Relaxed point defects in LiCu2PS4 (Pmn21)

Each is one defect in a periodic cell, named by the atoms that it adds and removes. Nearby atoms may have rearranged, and its site needn't be the most stable one. Unless it was free, the lattice is the bulk crystal's, which may come from another functional.

P in place of one Cu atom (Cu15Li8P9S32, charge +1, atomic moments summing to 0.6 μB), loosely relaxed in r2SCAN:
64
Lattice="7.577 6.239 -6.0573 7.577 -6.239 -6.0573 -7.577 6.239 -6.0573" pbc="T T T"
P 7.504 4.919 -15.2
Li 3.809 5.295 -15.064
S 5.84 3.979 -14.465
S 9.255 4.122 -14.455
S 3.769 7.552 -14.23
P 3.772 1.078 -12.206
Cu 1.958 4.171 -12.18
Cu 5.676 4.17 -12.201
Cu 9.458 4.215 -12.189
P 3.799 7.367 -12.17
Cu 1.924 10.423 -12.2
Li 7.6 0.948 -12.123
P 11.384 1.175 -12.121
Li 0.021 7.172 -12.119
Li 0.004 0.867 -12.047
S 3.82 5.386 -11.602
S 2.125 2.01 -11.456
S 5.475 2.013 -11.484
S 9.677 2.073 -11.396
S 2.109 8.271 -11.415
S 0.068 4.943 -11.171
S 7.564 4.966 -11.195
S -0.011 11.078 -11.205
Cu -1.87 1.945 -9.165
Cu 5.634 1.999 -9.224
Li 4.109 5.527 -9.242
Cu -1.976 8.122 -9.228
Cu 1.87 8.221 -9.154
P 7.549 -1.125 -9.114
Li 3.703 -0.905 -9.146
Cu 9.385 1.981 -9.139
Li -3.697 5.115 -9.112
P 7.588 5.091 -9.126
P 0.066 5.188 -9.128
S -0.152 0.594 -8.493
S 7.496 0.848 -8.499
P 1.722 2.395 -8.487
S -0.046 7.131 -8.531
S 5.85 -2.042 -8.396
S 9.245 -2.049 -8.377
S 5.886 4.151 -8.416
S 9.27 4.151 -8.403
S -1.472 4.074 -8.343
S 1.965 4.64 -8.304
S 3.62 1.476 -8.19
S -3.848 7.364 -8.226
S 3.799 7.597 -8.12
Cu 5.636 4.247 -6.168
Cu 5.697 -1.964 -6.118
Li -0.022 0.928 -6.073
Cu -1.905 4.211 -6.114
P 3.719 1.175 -5.99
Cu 1.977 4.326 -6.039
S 3.763 -0.82 -5.553
S -3.786 5.356 -5.512
S 5.5 -4.122 -5.353
S -2.088 2.052 -5.358
S 5.451 2.077 -5.414
S 3.857 5.457 -5.402
S 2.05 2.117 -5.284
S -0.006 4.973 -5.119
Cu -1.861 2.017 -3.092
Cu 1.819 2.014 -3.016
S -0.033 0.806 -2.408
